Relaxed structures from a DFT study of an adlayer of SiH3 on Si-terminated C49-TiSi2(021) (axes a < c < b)

They can include metastable forms and reference structures, such as a clean host or a free molecule. Learned potentials proposed many of the starting structures, and made any amorphous part.

A slab (H3Si61Ti30), relaxed in rev-vdW-DF2 with the first 50 atoms held:
94
Lattice="11.7086 0 0 -1.6479 11.592 0 0 0 25" pbc="T T F"
Si 1.822 2.099 6
Si 10.859 4.418 6
Si 8.188 6.736 6
Si 5.517 9.055 6
Si 2.845 11.373 6
Si 8.806 2.053 6.371
Si 6.135 4.371 6.371
Si 3.464 6.689 6.371
Si 0.793 9.008 6.371
Si 9.83 11.326 6.371
Ti 7.108 0.096 7.026
Ti 4.437 2.414 7.026
Ti 1.766 4.732 7.026
Ti -0.906 7.051 7.026
Ti 8.132 9.369 7.026
Ti 11.299 2.226 7.299
Ti 8.627 4.544 7.299
Ti 5.956 6.863 7.299
Ti 3.285 9.181 7.299
Ti 0.614 11.499 7.299
Si 9.6 0.269 7.954
Si 6.929 2.587 7.954
Si 4.258 4.906 7.954
Si 1.586 7.224 7.954
Si -1.085 9.543 7.954
Si 4.876 0.222 8.325
Si 2.205 2.541 8.325
Si -0.466 4.859 8.325
Si 8.571 7.177 8.325
Si 5.9 9.496 8.325
Si 0.732 0.844 9.162
Si 9.77 3.162 9.162
Si 7.098 5.481 9.162
Si 4.427 7.799 9.162
Si 1.756 10.117 9.162
Si 7.717 0.797 9.533
Si 5.045 3.115 9.533
Si 2.374 5.434 9.533
Si -0.297 7.752 9.533
Si 8.74 10.07 9.533
Ti 3.347 1.158 10.188
Ti 0.676 3.477 10.188
Ti 9.713 5.795 10.188
Ti 7.042 8.114 10.188
Ti 4.371 10.432 10.188
Ti 10.209 0.97 10.46
Ti 7.538 3.289 10.46
Ti 4.866 5.607 10.46
Ti 2.195 7.926 10.46
Ti -0.476 10.244 10.46
Si 5.843 1.335 11.133
Si 3.171 3.655 11.133
Si 0.504 5.975 11.135
Si 6.868 10.613 11.135
Si 9.544 8.298 11.153
Si 1.146 1.316 11.511
Si 10.183 3.634 11.504
Si 7.479 5.919 11.481
Si 4.836 8.274 11.504
Si 2.165 10.594 11.511
Si 8.711 1.931 12.316
Si 6.027 4.246 12.328
Si 3.357 6.577 12.316
Si 0.692 8.897 12.325
Si 9.735 11.211 12.325
Si 3.925 1.824 12.802
Si 1.256 4.139 12.809
Si 10.303 6.461 12.84
Si 7.618 8.792 12.841
Si 4.945 11.099 12.809
Ti 11.248 2.177 13.322
Ti 8.583 4.456 13.312
Ti 5.875 6.806 13.312
Ti 3.244 9.124 13.322
Ti 0.568 11.447 13.343
Ti 6.459 2.047 13.61
Ti 3.789 4.364 13.61
Ti 1.118 6.684 13.616
Ti 7.484 11.321 13.616
Ti 10.179 9.03 13.666
Si 8.344 6.915 14.253
Si 4.791 0.136 14.366
Si 2.132 2.444 14.366
Si -0.535 4.738 14.369
Si 5.79 9.411 14.369
Si 8.884 2.149 14.63
Si 6.227 4.476 14.642
Si 3.548 6.78 14.63
Si 0.936 9.11 14.629
Si 9.911 11.482 14.629
H 10.176 9.026 15.651
Si 9.206 7.911 16.147
H 10.08 7.033 16.976
H 8.211 8.657 16.969

A slab (H3Si61Ti30), relaxed in rev-vdW-DF2 with the first 50 atoms held:
94
Lattice="11.7086 0 0 -1.6479 11.592 0 0 0 25" pbc="T T F"
Si 1.822 2.099 6
Si 10.859 4.418 6
Si 8.188 6.736 6
Si 5.517 9.055 6
Si 2.845 11.373 6
Si 8.806 2.053 6.371
Si 6.135 4.371 6.371
Si 3.464 6.689 6.371
Si 0.793 9.008 6.371
Si 9.83 11.326 6.371
Ti 7.108 0.096 7.026
Ti 4.437 2.414 7.026
Ti 1.766 4.732 7.026
Ti -0.906 7.051 7.026
Ti 8.132 9.369 7.026
Ti 11.299 2.226 7.299
Ti 8.627 4.544 7.299
Ti 5.956 6.863 7.299
Ti 3.285 9.181 7.299
Ti 0.614 11.499 7.299
Si 9.6 0.269 7.954
Si 6.929 2.587 7.954
Si 4.258 4.906 7.954
Si 1.586 7.224 7.954
Si -1.085 9.543 7.954
Si 4.876 0.222 8.325
Si 2.205 2.541 8.325
Si -0.466 4.859 8.325
Si 8.571 7.177 8.325
Si 5.9 9.496 8.325
Si 0.732 0.844 9.162
Si 9.77 3.162 9.162
Si 7.098 5.481 9.162
Si 4.427 7.799 9.162
Si 1.756 10.117 9.162
Si 7.717 0.797 9.533
Si 5.045 3.115 9.533
Si 2.374 5.434 9.533
Si -0.297 7.752 9.533
Si 8.74 10.07 9.533
Ti 3.347 1.158 10.188
Ti 0.676 3.477 10.188
Ti 9.713 5.795 10.188
Ti 7.042 8.114 10.188
Ti 4.371 10.432 10.188
Ti 10.209 0.97 10.46
Ti 7.538 3.289 10.46
Ti 4.866 5.607 10.46
Ti 2.195 7.926 10.46
Ti -0.476 10.244 10.46
Si 5.846 1.338 11.135
Si 0.502 5.976 11.135
Si 9.538 8.29 11.133
Si 6.866 10.61 11.132
Si 3.178 3.661 11.153
Si 1.113 1.282 11.481
Si 10.178 3.638 11.504
Si 7.507 5.957 11.511
Si 4.841 8.271 11.511
Si 2.169 10.589 11.504
Si 8.7 1.941 12.316
Si 6.035 4.261 12.325
Si 3.369 6.575 12.325
Si 0.697 8.887 12.316
Si 9.722 11.202 12.328
Si 3.938 1.824 12.841
Si 1.252 4.155 12.84
Si 10.287 6.463 12.809
Si 7.62 8.78 12.801
Si 4.951 11.094 12.808
Ti 11.218 2.169 13.312
Ti 8.586 4.487 13.322
Ti 5.911 6.81 13.343
Ti 3.234 9.133 13.322
Ti 0.569 11.411 13.312
Ti 6.461 2.047 13.616
Ti 1.117 6.685 13.616
Ti 10.153 9.003 13.61
Ti 7.484 11.319 13.61
Ti 3.813 4.393 13.667
Si 1.978 2.279 14.252
Si 4.808 0.101 14.369
Si -0.576 4.774 14.369
Si 8.484 7.092 14.366
Si 5.827 9.398 14.366
Si 8.891 2.143 14.63
Si 6.279 4.473 14.63
Si 3.545 6.846 14.63
Si 0.87 9.105 14.63
Si 9.922 11.432 14.642
H 3.811 4.387 15.651
Si 2.841 3.272 16.147
H 3.718 2.393 16.97
H 1.848 4.016 16.975

A slab (H3Si61Ti30), relaxed in rev-vdW-DF2 with the first 50 atoms held:
94
Lattice="11.7086 0 0 -1.6479 11.592 0 0 0 25" pbc="T T F"
Si 1.822 2.099 6
Si 10.859 4.418 6
Si 8.188 6.736 6
Si 5.517 9.055 6
Si 2.845 11.373 6
Si 8.806 2.053 6.371
Si 6.135 4.371 6.371
Si 3.464 6.689 6.371
Si 0.793 9.008 6.371
Si 9.83 11.326 6.371
Ti 7.108 0.096 7.026
Ti 4.437 2.414 7.026
Ti 1.766 4.732 7.026
Ti -0.906 7.051 7.026
Ti 8.132 9.369 7.026
Ti 11.299 2.226 7.299
Ti 8.627 4.544 7.299
Ti 5.956 6.863 7.299
Ti 3.285 9.181 7.299
Ti 0.614 11.499 7.299
Si 9.6 0.269 7.954
Si 6.929 2.587 7.954
Si 4.258 4.906 7.954
Si 1.586 7.224 7.954
Si -1.085 9.543 7.954
Si 4.876 0.222 8.325
Si 2.205 2.541 8.325
Si -0.466 4.859 8.325
Si 8.571 7.177 8.325
Si 5.9 9.496 8.325
Si 0.732 0.844 9.162
Si 9.77 3.162 9.162
Si 7.098 5.481 9.162
Si 4.427 7.799 9.162
Si 1.756 10.117 9.162
Si 7.717 0.797 9.533
Si 5.045 3.115 9.533
Si 2.374 5.434 9.533
Si -0.297 7.752 9.533
Si 8.74 10.07 9.533
Ti 3.347 1.158 10.188
Ti 0.676 3.477 10.188
Ti 9.713 5.795 10.188
Ti 7.042 8.114 10.188
Ti 4.371 10.432 10.188
Ti 10.209 0.97 10.46
Ti 7.538 3.289 10.46
Ti 4.866 5.607 10.46
Ti 2.195 7.926 10.46
Ti -0.476 10.244 10.46
Si 5.85 1.332 11.131
Si 3.172 3.663 11.137
Si 0.509 5.975 11.137
Si 9.532 8.297 11.132
Si 6.867 10.61 11.143
Si 1.141 1.312 11.512
Si 10.176 3.633 11.512
Si 7.524 5.936 11.479
Si 4.832 8.266 11.502
Si 2.147 10.603 11.479
Si 8.707 1.938 12.323
Si 6.027 4.258 12.321
Si 0.696 8.885 12.321
Si 9.73 11.211 12.323
Si 3.405 6.621 12.481
Si 3.941 1.827 12.78
Si 1.252 4.142 12.796
Si 10.292 6.477 12.78
Si 7.622 8.791 12.815
Si 4.959 11.102 12.814
Ti 11.244 2.163 13.342
Ti 8.559 4.496 13.325
Ti 6.022 6.786 13.282
Ti 3.2 9.235 13.283
Ti 0.575 11.425 13.325
Ti 6.46 2.059 13.61
Ti 3.764 4.347 13.635
Ti 1.102 6.657 13.635
Ti 10.166 9.004 13.611
Ti 7.486 11.324 13.626
Si 4.792 0.154 14.338
Si 2.089 2.331 14.264
Si -0.658 4.717 14.267
Si 8.516 7.084 14.338
Si 5.797 9.379 14.412
Si 8.868 2.145 14.641
Si 6.198 4.479 14.634
Si 0.891 9.086 14.634
Si 9.912 11.4 14.641
Si 4.042 7.353 14.775
H 2.984 4.247 15.407
H 1.124 5.89 15.418
Si 2.684 5.784 15.754
H 2.603 5.681 17.24

A slab (H15Si65Ti30), relaxed in rev-vdW-DF2 with the first 50 atoms held:
110
Lattice="11.7086 0 0 -1.6479 11.592 0 0 0 25" pbc="T T F"
Si 1.822 2.099 6
Si 10.859 4.418 6
Si 8.188 6.736 6
Si 5.517 9.055 6
Si 2.845 11.373 6
Si 8.806 2.053 6.371
Si 6.135 4.371 6.371
Si 3.464 6.689 6.371
Si 0.793 9.008 6.371
Si 9.83 11.326 6.371
Ti 7.108 0.096 7.026
Ti 4.437 2.414 7.026
Ti 1.766 4.732 7.026
Ti -0.906 7.051 7.026
Ti 8.132 9.369 7.026
Ti 11.299 2.226 7.299
Ti 8.627 4.544 7.299
Ti 5.956 6.863 7.299
Ti 3.285 9.181 7.299
Ti 0.614 11.499 7.299
Si 9.6 0.269 7.954
Si 6.929 2.587 7.954
Si 4.258 4.906 7.954
Si 1.586 7.224 7.954
Si -1.085 9.543 7.954
Si 4.876 0.222 8.325
Si 2.205 2.541 8.325
Si -0.466 4.859 8.325
Si 8.571 7.177 8.325
Si 5.9 9.496 8.325
Si 0.732 0.844 9.162
Si 9.77 3.162 9.162
Si 7.098 5.481 9.162
Si 4.427 7.799 9.162
Si 1.756 10.117 9.162
Si 7.717 0.797 9.533
Si 5.045 3.115 9.533
Si 2.374 5.434 9.533
Si -0.297 7.752 9.533
Si 8.74 10.07 9.533
Ti 3.347 1.158 10.188
Ti 0.676 3.477 10.188
Ti 9.713 5.795 10.188
Ti 7.042 8.114 10.188
Ti 4.371 10.432 10.188
Ti 10.209 0.97 10.46
Ti 7.538 3.289 10.46
Ti 4.866 5.607 10.46
Ti 2.195 7.926 10.46
Ti -0.476 10.244 10.46
Si 5.853 1.341 11.141
Si 3.176 3.657 11.146
Si 0.506 5.987 11.137
Si 9.544 8.298 11.147
Si 6.865 10.613 11.13
Si 1.116 1.275 11.459
Si 10.141 3.596 11.466
Si 7.473 5.915 11.468
Si 4.834 8.268 11.479
Si 2.13 10.543 11.48
Si 8.683 1.911 12.314
Si 6.017 4.235 12.315
Si 3.348 6.566 12.301
Si 0.675 8.87 12.336
Si 9.705 11.173 12.306
Si 7.62 8.796 12.823
Si 4.956 11.107 12.815
Si 3.954 1.828 12.868
Si 1.258 4.173 12.851
Si 10.303 6.476 12.877
Ti 11.253 2.134 13.249
Ti 8.556 4.466 13.304
Ti 5.879 6.823 13.276
Ti 3.276 9.099 13.28
Ti 0.533 11.45 13.273
Ti 3.812 4.402 13.58
Ti 1.126 6.744 13.62
Ti 10.205 9.025 13.641
Ti 7.489 11.327 13.6
Ti 6.492 2.075 13.65
Si 8.314 6.943 14.249
Si 2.046 2.355 14.255
Si 11.014 4.554 14.262
Si 5.787 9.393 14.333
Si 2.997 11.518 14.259
Si 8.976 2.175 14.613
Si 6.234 4.538 14.617
Si 3.59 6.815 14.607
Si 9.934 11.485 14.604
Si 0.967 9.206 14.727
H 0.915 6.891 15.537
H 6.544 2.053 15.611
H 10.28 8.934 15.607
Si 5.662 0.866 16.113
Si 0.386 5.509 16.064
Si 9.017 8.137 16.097
Si 2.001 2.191 16.617
H 1.565 4.806 16.631
H 8.041 9.115 16.65
H 4.977 11.565 16.818
H 2.325 0.776 16.968
H 0.588 2.447 17.04
H 4.773 1.567 17.08
Si 1.359 9.381 17.05
H -0.487 5.972 17.178
H 9.615 7.332 17.198
H 2.912 3.096 17.383
H 2.395 10.412 17.372
H 1.857 8.064 17.565
H 0.103 9.734 17.789

A slab (H15Si65Ti30), relaxed in rev-vdW-DF2 with the first 50 atoms held:
110
Lattice="11.7086 0 0 -1.6479 11.592 0 0 0 25" pbc="T T F"
Si 1.822 2.099 6
Si 10.859 4.418 6
Si 8.188 6.736 6
Si 5.517 9.055 6
Si 2.845 11.373 6
Si 8.806 2.053 6.371
Si 6.135 4.371 6.371
Si 3.464 6.689 6.371
Si 0.793 9.008 6.371
Si 9.83 11.326 6.371
Ti 7.108 0.096 7.026
Ti 4.437 2.414 7.026
Ti 1.766 4.732 7.026
Ti -0.906 7.051 7.026
Ti 8.132 9.369 7.026
Ti 11.299 2.226 7.299
Ti 8.627 4.544 7.299
Ti 5.956 6.863 7.299
Ti 3.285 9.181 7.299
Ti 0.614 11.499 7.299
Si 9.6 0.269 7.954
Si 6.929 2.587 7.954
Si 4.258 4.906 7.954
Si 1.586 7.224 7.954
Si -1.085 9.543 7.954
Si 4.876 0.222 8.325
Si 2.205 2.541 8.325
Si -0.466 4.859 8.325
Si 8.571 7.177 8.325
Si 5.9 9.496 8.325
Si 0.732 0.844 9.162
Si 9.77 3.162 9.162
Si 7.098 5.481 9.162
Si 4.427 7.799 9.162
Si 1.756 10.117 9.162
Si 7.717 0.797 9.533
Si 5.045 3.115 9.533
Si 2.374 5.434 9.533
Si -0.297 7.752 9.533
Si 8.74 10.07 9.533
Ti 3.347 1.158 10.188
Ti 0.676 3.477 10.188
Ti 9.713 5.795 10.188
Ti 7.042 8.114 10.188
Ti 4.371 10.432 10.188
Ti 10.209 0.97 10.46
Ti 7.538 3.289 10.46
Ti 4.866 5.607 10.46
Ti 2.195 7.926 10.46
Ti -0.476 10.244 10.46
Si 5.847 1.349 11.142
Si 0.505 5.975 11.124
Si 9.548 8.296 11.134
Si 6.87 10.612 11.147
Si 3.179 3.66 11.151
Si 1.107 1.276 11.467
Si 10.179 3.632 11.485
Si 7.472 5.91 11.468
Si 4.807 8.233 11.461
Si 2.123 10.549 11.476
Si 8.693 1.926 12.299
Si 6.012 4.234 12.326
Si 3.334 6.54 12.306
Si 0.671 8.867 12.324
Si 9.715 11.183 12.317
Si 1.252 4.156 12.823
Si 10.298 6.459 12.809
Si 3.943 1.841 12.88
Si 7.647 8.783 12.872
Si 4.952 11.126 12.857
Ti 3.245 9.098 13.249
Ti 11.227 2.175 13.276
Ti 8.595 4.456 13.287
Ti 5.868 6.804 13.28
Ti 0.546 11.433 13.296
Ti 6.486 2.089 13.646
Ti 1.099 6.704 13.573
Ti 10.214 9.006 13.624
Ti 7.517 11.346 13.581
Ti 3.808 4.403 13.663
Si 1.952 2.298 14.247
Si 8.352 6.89 14.243
Si -0.567 4.763 14.342
Si 5.746 9.307 14.261
Si 2.993 11.514 14.277
Si 8.952 2.165 14.598
Si 6.296 4.571 14.617
Si 3.529 6.873 14.604
Si 9.94 11.476 14.625
Si 0.941 9.109 14.722
H 6.399 2.191 15.596
H 10.285 8.971 15.564
H 3.819 4.349 15.669
Si 5.709 0.879 16.096
Si 2.594 3.49 16.122
Si 9.378 7.818 16.093
H 1.576 4.442 16.645
Si 5.731 9.086 16.618
H 6.82 0.102 16.707
H 10.324 6.922 16.817
H 6.088 7.667 16.93
Si 1.187 9.447 17.046
H 8.503 8.541 17.057
H 4.322 9.304 17.065
H 4.835 1.42 17.171
H 3.173 2.689 17.237
H 6.63 9.998 17.391
H 2.083 10.601 17.374
H -0.157 9.735 17.645
H 1.748 8.22 17.697

A slab (H15Si65Ti30), relaxed in rev-vdW-DF2 with the first 50 atoms held:
110
Lattice="11.7086 0 0 -1.6479 11.592 0 0 0 25" pbc="T T F"
Si 1.822 2.099 6
Si 10.859 4.418 6
Si 8.188 6.736 6
Si 5.517 9.055 6
Si 2.845 11.373 6
Si 8.806 2.053 6.371
Si 6.135 4.371 6.371
Si 3.464 6.689 6.371
Si 0.793 9.008 6.371
Si 9.83 11.326 6.371
Ti 7.108 0.096 7.026
Ti 4.437 2.414 7.026
Ti 1.766 4.732 7.026
Ti -0.906 7.051 7.026
Ti 8.132 9.369 7.026
Ti 11.299 2.226 7.299
Ti 8.627 4.544 7.299
Ti 5.956 6.863 7.299
Ti 3.285 9.181 7.299
Ti 0.614 11.499 7.299
Si 9.6 0.269 7.954
Si 6.929 2.587 7.954
Si 4.258 4.906 7.954
Si 1.586 7.224 7.954
Si -1.085 9.543 7.954
Si 4.876 0.222 8.325
Si 2.205 2.541 8.325
Si -0.466 4.859 8.325
Si 8.571 7.177 8.325
Si 5.9 9.496 8.325
Si 0.732 0.844 9.162
Si 9.77 3.162 9.162
Si 7.098 5.481 9.162
Si 4.427 7.799 9.162
Si 1.756 10.117 9.162
Si 7.717 0.797 9.533
Si 5.045 3.115 9.533
Si 2.374 5.434 9.533
Si -0.297 7.752 9.533
Si 8.74 10.07 9.533
Ti 3.347 1.158 10.188
Ti 0.676 3.477 10.188
Ti 9.713 5.795 10.188
Ti 7.042 8.114 10.188
Ti 4.371 10.432 10.188
Ti 10.209 0.97 10.46
Ti 7.538 3.289 10.46
Ti 4.866 5.607 10.46
Ti 2.195 7.926 10.46
Ti -0.476 10.244 10.46
Si 5.848 1.342 11.145
Si 3.177 3.669 11.143
Si 0.507 5.976 11.148
Si 9.537 8.293 11.129
Si 6.879 10.613 11.139
Si 1.1 1.278 11.464
Si 10.142 3.592 11.476
Si 7.502 5.948 11.481
Si 4.803 8.225 11.468
Si 2.138 10.552 11.462
Si 8.685 1.916 12.325
Si 6.02 4.24 12.304
Si 3.344 6.548 12.325
Si 0.665 8.857 12.302
Si 9.699 11.185 12.314
Si 10.294 6.475 12.814
Si 7.628 8.78 12.825
Si 3.926 1.846 12.861
Si 1.267 4.162 12.879
Si 4.971 11.102 12.868
Ti 0.555 11.413 13.249
Ti 11.239 2.15 13.292
Ti 8.554 4.516 13.263
Ti 5.931 6.771 13.294
Ti 3.202 9.114 13.274
Ti 6.499 2.061 13.568
Ti 3.813 4.404 13.648
Ti 10.149 9.013 13.601
Ti 7.494 11.371 13.634
Ti 1.144 6.714 13.659
Si 5.688 9.21 14.249
Si 4.709 0.017 14.259
Si 1.974 2.246 14.263
Si 10.982 4.603 14.254
Si 8.475 7.059 14.334
Si 6.288 4.467 14.611
Si 3.627 6.888 14.617
Si 0.88 9.177 14.594
Si 9.981 11.458 14.618
Si 8.894 2.192 14.72
H 3.668 4.512 15.612
H 7.492 11.401 15.587
H 1.155 6.682 15.652
Si 3.049 3.16 16.097
Si -0.049 5.798 16.119
Si 6.713 10.142 16.097
Si 3.045 11.414 16.621
H 4.203 2.41 16.656
H 10.643 6.735 16.672
H 7.718 9.274 16.772
H 3.385 9.992 16.938
Si 9.144 2.685 17.011
H 3.283 0.061 17.061
H 5.823 10.787 17.104
H 2.173 3.618 17.211
H 9.279 4.16 17.238
H 0.575 5.003 17.213
H 5.604 0.722 17.392
H 10.355 2.002 17.574
H 7.937 2.212 17.763

A slab (H15Si65Ti30), relaxed in rev-vdW-DF2 with the first 50 atoms held:
110
Lattice="11.7086 0 0 -1.6479 11.592 0 0 0 25" pbc="T T F"
Si 1.822 2.099 6
Si 10.859 4.418 6
Si 8.188 6.736 6
Si 5.517 9.055 6
Si 2.845 11.373 6
Si 8.806 2.053 6.371
Si 6.135 4.371 6.371
Si 3.464 6.689 6.371
Si 0.793 9.008 6.371
Si 9.83 11.326 6.371
Ti 7.108 0.096 7.026
Ti 4.437 2.414 7.026
Ti 1.766 4.732 7.026
Ti -0.906 7.051 7.026
Ti 8.132 9.369 7.026
Ti 11.299 2.226 7.299
Ti 8.627 4.544 7.299
Ti 5.956 6.863 7.299
Ti 3.285 9.181 7.299
Ti 0.614 11.499 7.299
Si 9.6 0.269 7.954
Si 6.929 2.587 7.954
Si 4.258 4.906 7.954
Si 1.586 7.224 7.954
Si -1.085 9.543 7.954
Si 4.876 0.222 8.325
Si 2.205 2.541 8.325
Si -0.466 4.859 8.325
Si 8.571 7.177 8.325
Si 5.9 9.496 8.325
Si 0.732 0.844 9.162
Si 9.77 3.162 9.162
Si 7.098 5.481 9.162
Si 4.427 7.799 9.162
Si 1.756 10.117 9.162
Si 7.717 0.797 9.533
Si 5.045 3.115 9.533
Si 2.374 5.434 9.533
Si -0.297 7.752 9.533
Si 8.74 10.07 9.533
Ti 3.347 1.158 10.188
Ti 0.676 3.477 10.188
Ti 9.713 5.795 10.188
Ti 7.042 8.114 10.188
Ti 4.371 10.432 10.188
Ti 10.209 0.97 10.46
Ti 7.538 3.289 10.46
Ti 4.866 5.607 10.46
Ti 2.195 7.926 10.46
Ti -0.476 10.244 10.46
Si 5.846 1.337 11.134
Si 3.18 3.66 11.148
Si 0.503 5.984 11.149
Si 9.544 8.293 11.13
Si 6.87 10.616 11.143
Si 1.104 1.274 11.476
Si 10.143 3.594 11.47
Si 7.5 5.947 11.486
Si 4.796 8.227 11.484
Si 2.162 10.579 11.482
Si 8.683 1.908 12.321
Si 6.015 4.238 12.309
Si 3.343 6.554 12.349
Si 0.676 8.871 12.307
Si 9.716 11.186 12.336
Si 3.942 1.824 12.83
Si 10.282 6.472 12.842
Si 7.624 8.787 12.812
Si 4.956 11.104 12.834
Si 1.269 4.161 12.874
Ti 11.229 2.154 13.29
Ti 8.544 4.49 13.276
Ti 5.936 6.78 13.287
Ti 3.2 9.154 13.291
Ti 0.594 11.416 13.259
Ti 6.467 2.046 13.615
Ti 3.8 4.414 13.648
Ti 1.154 6.706 13.643
Ti 10.144 9.016 13.589
Ti 7.539 11.33 13.644
Si 1.991 2.245 14.248
Si 10.983 4.609 14.248
Si 5.664 9.226 14.243
Si 4.78 0.086 14.34
Si 8.447 7.087 14.347
Si 8.911 2.206 14.624
Si 6.268 4.486 14.613
Si 0.868 9.166 14.616
Si 3.622 6.881 14.737
Si 9.966 11.412 14.728
H 3.709 4.465 15.604
H 1.217 6.616 15.605
H 7.585 11.297 15.608
Si 3.071 3.118 16.098
Si -0.024 5.793 16.1
Si 6.555 10.235 16.12
H 4.162 2.274 16.659
H 10.696 6.755 16.66
H 5.587 11.026 16.933
Si 0.363 0.291 16.995
H 7.413 9.358 16.968
Si 3.864 7.221 17.059
H 1.841 0.339 17.235
H 2.191 3.621 17.189
H 0.597 4.992 17.192
H 11.477 1.604 17.407
H 4.903 8.252 17.368
H 2.564 7.68 17.647
H 4.269 5.944 17.732
H 9.842 10.805 17.857

A slab (H21Si67Ti30), relaxed in rev-vdW-DF2 with the first 50 atoms held:
118
Lattice="11.7086 0 0 -1.6479 11.592 0 0 0 25" pbc="T T F"
Si 1.822 2.099 6
Si 10.859 4.418 6
Si 8.188 6.736 6
Si 5.517 9.055 6
Si 2.845 11.373 6
Si 8.806 2.053 6.371
Si 6.135 4.371 6.371
Si 3.464 6.689 6.371
Si 0.793 9.008 6.371
Si 9.83 11.326 6.371
Ti 7.108 0.096 7.026
Ti 4.437 2.414 7.026
Ti 1.766 4.732 7.026
Ti -0.906 7.051 7.026
Ti 8.132 9.369 7.026
Ti 11.299 2.226 7.299
Ti 8.627 4.544 7.299
Ti 5.956 6.863 7.299
Ti 3.285 9.181 7.299
Ti 0.614 11.499 7.299
Si 9.6 0.269 7.954
Si 6.929 2.587 7.954
Si 4.258 4.906 7.954
Si 1.586 7.224 7.954
Si -1.085 9.543 7.954
Si 4.876 0.222 8.325
Si 2.205 2.541 8.325
Si -0.466 4.859 8.325
Si 8.571 7.177 8.325
Si 5.9 9.496 8.325
Si 0.732 0.844 9.162
Si 9.77 3.162 9.162
Si 7.098 5.481 9.162
Si 4.427 7.799 9.162
Si 1.756 10.117 9.162
Si 7.717 0.797 9.533
Si 5.045 3.115 9.533
Si 2.374 5.434 9.533
Si -0.297 7.752 9.533
Si 8.74 10.07 9.533
Ti 3.347 1.158 10.188
Ti 0.676 3.477 10.188
Ti 9.713 5.795 10.188
Ti 7.042 8.114 10.188
Ti 4.371 10.432 10.188
Ti 10.209 0.97 10.46
Ti 7.538 3.289 10.46
Ti 4.866 5.607 10.46
Ti 2.195 7.926 10.46
Ti -0.476 10.244 10.46
Si 5.85 1.339 11.143
Si 3.173 3.67 11.134
Si 0.513 5.977 11.133
Si 9.537 8.297 11.146
Si 6.875 10.617 11.13
Si 1.105 1.278 11.463
Si 10.143 3.591 11.476
Si 7.477 5.916 11.457
Si 4.801 8.226 11.478
Si 2.137 10.558 11.456
Si 8.684 1.911 12.315
Si 6.006 4.223 12.306
Si 3.343 6.546 12.322
Si 0.67 8.86 12.3
Si 9.704 11.19 12.315
Si 3.927 1.856 12.847
Si 10.326 6.47 12.849
Si 1.262 4.158 12.871
Si 7.613 8.81 12.87
Si 4.973 11.096 12.866
Ti 0.562 11.412 13.25
Ti 11.242 2.149 13.288
Ti 8.546 4.499 13.251
Ti 5.929 6.765 13.264
Ti 3.197 9.136 13.256
Ti 6.498 2.062 13.566
Ti 3.801 4.425 13.616
Ti 1.179 6.704 13.613
Ti 10.179 9.037 13.579
Ti 7.492 11.375 13.61
Si 4.709 0.04 14.241
Si 1.986 2.246 14.249
Si 8.421 6.997 14.242
Si 10.974 4.588 14.267
Si 5.63 9.185 14.267
Si 6.282 4.483 14.612
Si 0.9 9.16 14.599
Si 9.975 11.46 14.624
Si 8.892 2.211 14.711
Si 3.653 6.9 14.709
H 3.569 4.585 15.539
H 1.367 6.547 15.522
H 7.482 11.433 15.524
Si 3.071 3.187 16.058
Si 0.09 5.8 16.056
Si 6.57 10.29 16.067
H 4.274 2.499 16.591
H -0.775 6.854 16.646
Si 8.295 6.896 16.602
Si 2.938 11.502 16.605
H 7.507 9.514 16.925
H 5.638 11.065 16.931
H 3.16 0.181 16.976
Si 9.199 2.477 17.037
H 8.736 5.524 16.999
H 6.851 7.025 16.961
H 3.235 10.082 16.961
Si 3.858 7.141 17.052
H 2.21 3.605 17.198
H 0.707 5.012 17.156
H 5.476 0.803 17.408
H 10.24 3.499 17.371
H 9.08 7.9 17.383
H 4.793 8.244 17.431
H 9.653 1.166 17.61
H 7.914 2.87 17.698
H 4.374 5.867 17.651
H 2.518 7.441 17.654
